Relaxed crystal structures

CdAu2GeTe2S2 (C2), relaxed in r2SCAN+rVV10:
{"group": "C2", "cell": {"a": 13.498, "b": 6.439, "c": 5.076, "beta": 109.18}, "sites": [["Au", "4c", 0.2684, 0, 0.2623], ["Cd", "2a", 0, 0.7157, 0], ["Ge", "2b", 0, 0.2334, 0.5], ["Te", "4c", 0.1324, 0.9394, 0.7787], ["S", "4c", 0.1028, 0.4148, 0.3139]]}
